Relaxed structures: Ta3W2Mo3

Films of Ta3W2Mo3 with (010) faces were cut to different thicknesses. Each has the bulk's composition, and bare surfaces. Indices refer to the conventional cell of the ordered crystal (Immm). The in-plane lattice was held at the bulk's, and all atoms relaxed.

The (010) surface of Ta3W2Mo3 (Immm), 4.5 Å film, relaxed in r2SCAN:
16
Lattice="18.1789 0 0 0 3.2007 0 0 0 15.2471" pbc="T T F"
Ta 2.181 0 6.503
Ta 15.998 0 6.503
Mo 0 1.6 6.451
Ta 9.089 1.6 6.539
Mo 6.879 0 6.634
Mo 11.3 0 6.634
W 4.619 1.6 6.668
W 13.56 1.6 6.668
W 4.471 0 8.579
W 13.708 0 8.579
Mo 2.21 1.6 8.613
Mo 15.969 1.6 8.613
Ta 0 0 8.709
Ta 6.908 1.6 8.744
Ta 11.27 1.6 8.744
Mo 9.089 0 8.796

The (010) surface of Ta3W2Mo3 (Immm), 4.5 Å film, relaxed in PBEsol:
16
Lattice="18.0717 0 0 0 3.1822 0 0 0 15.2471" pbc="T T F"
Ta 2.187 0 6.499
Ta 15.884 0 6.499
Mo 0 1.591 6.485
Mo 6.816 0 6.646
Mo 11.256 0 6.646
Ta 9.036 1.591 6.559
W 4.591 1.591 6.66
W 13.48 1.591 6.66
W 4.444 0 8.587
W 13.627 0 8.587
Mo 2.22 1.591 8.601
Mo 15.852 1.591 8.601
Ta 0 0 8.688
Ta 6.848 1.591 8.748
Ta 11.223 1.591 8.748
Mo 9.036 0 8.762

The (010) surface of Ta3W2Mo3 (Immm), 6.7 Å film, relaxed in r2SCAN:
24
Lattice="18.1789 0 0 0 3.2007 0 0 0 17.4941" pbc="T T F"
Ta 2.267 0 6.522
Mo 6.737 0 6.531
Mo 11.442 0 6.531
Ta 15.912 0 6.522
Mo 0 1.6 6.52
Ta 9.089 1.6 6.537
W 4.608 1.6 6.585
W 13.571 1.6 6.585
Ta 0 0 8.747
W 4.508 0 8.747
Mo 9.089 0 8.747
W 13.671 0 8.747
Mo 2.306 1.6 8.747
Ta 6.835 1.6 8.747
Ta 11.344 1.6 8.747
Mo 15.873 1.6 8.747
W 4.608 1.6 10.909
W 13.571 1.6 10.909
Ta 2.267 0 10.972
Mo 6.737 0 10.963
Mo 11.442 0 10.963
Ta 15.912 0 10.972
Mo 0 1.6 10.974
Ta 9.089 1.6 10.958

The (010) surface of Ta3W2Mo3 (Immm), 6.7 Å film, relaxed in PBEsol:
24
Lattice="18.0717 0 0 0 3.1822 0 0 0 17.4941" pbc="T T F"
Ta 2.254 0 6.534
Ta 15.818 0 6.534
Mo 0 1.591 6.547
Ta 9.036 1.591 6.539
Mo 6.711 0 6.55
Mo 11.361 0 6.55
W 4.58 1.591 6.601
W 13.492 1.591 6.601
Ta 0 0 8.747
W 4.483 0 8.747
Mo 9.036 0 8.747
W 13.589 0 8.747
Mo 2.293 1.591 8.747
Ta 6.803 1.591 8.747
Ta 11.269 1.591 8.747
Mo 15.779 1.591 8.747
Mo 6.711 0 10.944
Mo 11.361 0 10.944
Mo 0 1.591 10.948
W 4.58 1.591 10.893
W 13.492 1.591 10.893
Ta 2.254 0 10.96
Ta 15.818 0 10.96
Ta 9.036 1.591 10.955

The (010) surface of Ta3W2Mo3 (Immm), 9.0 Å film, relaxed in r2SCAN:
32
Lattice="18.1789 0 0 0 3.2007 0 0 0 19.7412" pbc="T T F"
Ta 2.269 0 6.519
Mo 6.744 0 6.527
Mo 11.435 0 6.527
Ta 15.91 0 6.519
Mo 0 1.6 6.514
W 4.604 1.6 6.594
Ta 9.089 1.6 6.551
W 13.575 1.6 6.594
Ta 0 0 8.728
W 4.51 0 8.738
Mo 9.089 0 8.729
W 13.669 0 8.738
Mo 2.313 1.6 8.729
Ta 6.832 1.6 8.745
Ta 11.347 1.6 8.745
Mo 15.866 1.6 8.729
Ta 2.257 0 10.996
Mo 6.777 0 11.012
Mo 11.402 0 11.012
Ta 15.922 0 10.996
Mo 0 1.6 11.013
W 4.579 1.6 11.004
Ta 9.089 1.6 11.013
W 13.6 1.6 11.004
W 4.486 0 13.147
W 13.693 0 13.147
Ta 0 0 13.191
Mo 9.089 0 13.227
Mo 2.346 1.6 13.214
Ta 6.821 1.6 13.222
Ta 11.358 1.6 13.222
Mo 15.833 1.6 13.214

The (010) surface of Ta3W2Mo3 (Immm), 9.0 Å film, relaxed in PBEsol:
32
Lattice="18.0717 0 0 0 3.1822 0 0 0 19.7412" pbc="T T F"
Ta 2.258 0 6.532
Ta 15.813 0 6.532
Mo 0 1.591 6.543
Mo 6.712 0 6.556
Mo 11.359 0 6.556
W 4.578 1.591 6.609
Ta 9.036 1.591 6.567
W 13.494 1.591 6.609
Ta 0 0 8.732
W 4.485 0 8.745
Mo 9.036 0 8.74
W 13.587 0 8.745
Mo 2.298 1.591 8.732
Mo 15.774 1.591 8.732
Ta 6.794 1.591 8.756
Ta 11.278 1.591 8.756
Ta 2.242 0 10.985
Mo 6.738 0 11.01
Mo 11.334 0 11.01
Ta 15.83 0 10.985
Mo 0 1.591 11.001
W 4.551 1.591 10.996
Ta 9.036 1.591 11.009
W 13.521 1.591 10.996
W 4.458 0 13.132
W 13.613 0 13.132
Ta 0 0 13.175
Mo 9.036 0 13.198
Mo 2.323 1.591 13.186
Ta 6.777 1.591 13.209
Ta 11.294 1.591 13.209
Mo 15.748 1.591 13.186

The (010) surface of Ta3W2Mo3 (Immm), 11.2 Å film, relaxed in r2SCAN:
40
Lattice="18.1789 0 0 0 3.2007 0 0 0 21.9883" pbc="T T F"
Ta 2.271 0 6.511
Mo 6.728 0 6.516
Mo 11.451 0 6.516
Ta 15.908 0 6.511
Mo 0 1.6 6.503
Ta 9.089 1.6 6.548
W 4.607 1.6 6.583
W 13.572 1.6 6.583
Ta 0 0 8.73
W 4.502 0 8.739
Mo 9.089 0 8.714
W 13.677 0 8.739
Mo 2.315 1.6 8.722
Ta 6.828 1.6 8.742
Ta 11.351 1.6 8.742
Mo 15.864 1.6 8.722
Ta 2.259 0 10.994
Mo 6.76 0 10.994
Mo 11.419 0 10.994
Ta 15.92 0 10.994
Mo 0 1.6 10.994
W 4.584 1.6 10.994
Ta 9.089 1.6 10.994
W 13.595 1.6 10.994
W 4.502 0 13.249
W 13.677 0 13.249
Ta 6.828 1.6 13.247
Ta 11.351 1.6 13.247
Ta 0 0 13.258
Mo 9.089 0 13.274
Mo 2.315 1.6 13.267
Mo 15.864 1.6 13.267
W 4.607 1.6 15.405
Ta 9.089 1.6 15.44
W 13.572 1.6 15.405
Ta 2.271 0 15.478
Mo 6.728 0 15.472
Mo 11.451 0 15.472
Ta 15.908 0 15.478
Mo 0 1.6 15.485

The (010) surface of Ta3W2Mo3 (Immm), 11.2 Å film, relaxed in PBEsol:
40
Lattice="18.0717 0 0 0 3.1822 0 0 0 21.9883" pbc="T T F"
Ta 2.26 0 6.535
Ta 15.812 0 6.535
Mo 0 1.591 6.548
Mo 6.697 0 6.555
Mo 11.375 0 6.555
W 4.576 1.591 6.605
Ta 9.036 1.591 6.566
W 13.496 1.591 6.605
Ta 0 0 8.748
Mo 9.036 0 8.728
Mo 2.3 1.591 8.734
Mo 15.772 1.591 8.734
W 4.477 0 8.752
W 13.595 0 8.752
Ta 6.79 1.591 8.757
Ta 11.282 1.591 8.757
Ta 2.248 0 10.994
Mo 6.725 0 10.994
Mo 11.347 0 10.994
Ta 15.824 0 10.994
Mo 0 1.591 10.994
W 4.555 1.591 10.994
Ta 9.036 1.591 10.994
W 13.517 1.591 10.994
Ta 0 0 13.24
W 4.477 0 13.236
W 13.595 0 13.236
Ta 6.79 1.591 13.231
Ta 11.282 1.591 13.231
Mo 9.036 0 13.26
Mo 2.3 1.591 13.254
Mo 15.772 1.591 13.254
Mo 6.697 0 15.433
Mo 11.375 0 15.433
Mo 0 1.591 15.44
W 4.576 1.591 15.383
Ta 9.036 1.591 15.422
W 13.496 1.591 15.383
Ta 2.26 0 15.454
Ta 15.812 0 15.454
